Relaxed structures: P63/mmc NbSe2(0001) on Fm-3m Cu(100)

3 cells of NbSe2(0001) on 5 of Cu(100), with [11-20] along [001]; the film is strained by +3.0% and −0.9% in the plane and −0.5% along its normal. The learned potential PET-MAD placed the film on the substrate, for up to three pairs of terminations. DFT then relaxed up to 6 Å on each side of the interface, with the rest of the substrate held and the rest of the film rigid, and the same atoms of each slab alone.

The interface (35 Cu, 6 Nb and 12 Se atoms), relaxed in r2SCAN+rVV10:
53
Lattice="2.5239 2.5239 0 -7.5718 5.0479 0 0 0 35.84" pbc="T T F"
Cu -2.524 2.523 6.832
Cu 0 2.523 6.832
Cu -5.048 5.047 6.832
Cu -2.524 5.047 6.832
Cu -5.048 7.571 6.832
Cu -1.263 1.261 8.55
Cu 1.261 1.261 8.55
Cu -3.787 3.784 8.55
Cu -1.263 3.784 8.55
Cu -3.787 6.308 8.55
Cu 0.001 0.001 10.328
Cu -2.523 2.525 10.328
Cu 0.001 2.525 10.328
Cu -5.047 5.049 10.328
Cu -2.523 5.049 10.328
Cu -1.262 1.262 12.082
Cu 1.262 1.262 12.082
Cu -3.786 3.786 12.082
Cu -1.262 3.786 12.082
Cu -3.786 6.31 12.082
Cu -2.519 2.528 13.843
Cu -0.007 2.519 13.839
Cu -5.045 5.05 13.844
Cu -2.516 5.057 13.837
Cu -5.054 7.564 13.839
Cu -1.279 1.241 15.614
Cu 1.243 1.247 15.611
Cu -3.759 3.808 15.619
Cu -1.259 3.797 15.61
Cu -3.774 6.319 15.613
Cu -0.032 2.505 17.339
Cu -2.488 5.085 17.33
Cu -2.506 2.525 17.406
Cu -5.038 5.066 17.393
Cu -5.066 7.545 17.359
Se -1.054 2.357 19.548
Se -5.287 6.502 19.548
Se -4.469 3.139 19.57
Nb 0.332 0.902 21.211
Nb -0.493 4.281 21.222
Nb -3.877 5.104 21.232
Se -1.066 2.324 22.839
Se -5.294 6.526 22.839
Se -4.447 3.15 22.851
Se 0.89 2.86 25.827
Se -2.475 3.702 25.827
Se -5.84 4.543 25.827
Nb 0.318 0.907 27.463
Nb -0.523 4.272 27.463
Nb -3.888 5.113 27.463
Se 0.888 2.857 29.117
Se -2.477 3.698 29.117
Se -5.843 4.54 29.117

The strained slab of P63/mmc NbSe2(0001) alone (6 Nb and 12 Se atoms), relaxed in r2SCAN+rVV10:
18
Lattice="2.5239 2.5239 0 -7.5718 5.0479 0 0 0 23.04" pbc="T T F"
Se -1.079 2.338 6.722
Se -4.444 3.179 6.722
Se -5.286 6.545 6.722
Nb 0.33 0.919 8.385
Nb -0.512 4.284 8.385
Nb -3.877 5.125 8.385
Se -1.085 2.334 10.026
Se -4.45 3.175 10.026
Se -5.292 6.54 10.026
Se 0.872 2.898 12.984
Se -2.493 3.739 12.984
Se -5.859 4.58 12.984
Nb 0.3 0.944 14.62
Nb -0.541 4.309 14.62
Nb -3.906 5.151 14.62
Se 0.87 2.894 16.275
Se -2.496 3.736 16.275
Se -5.861 4.577 16.275
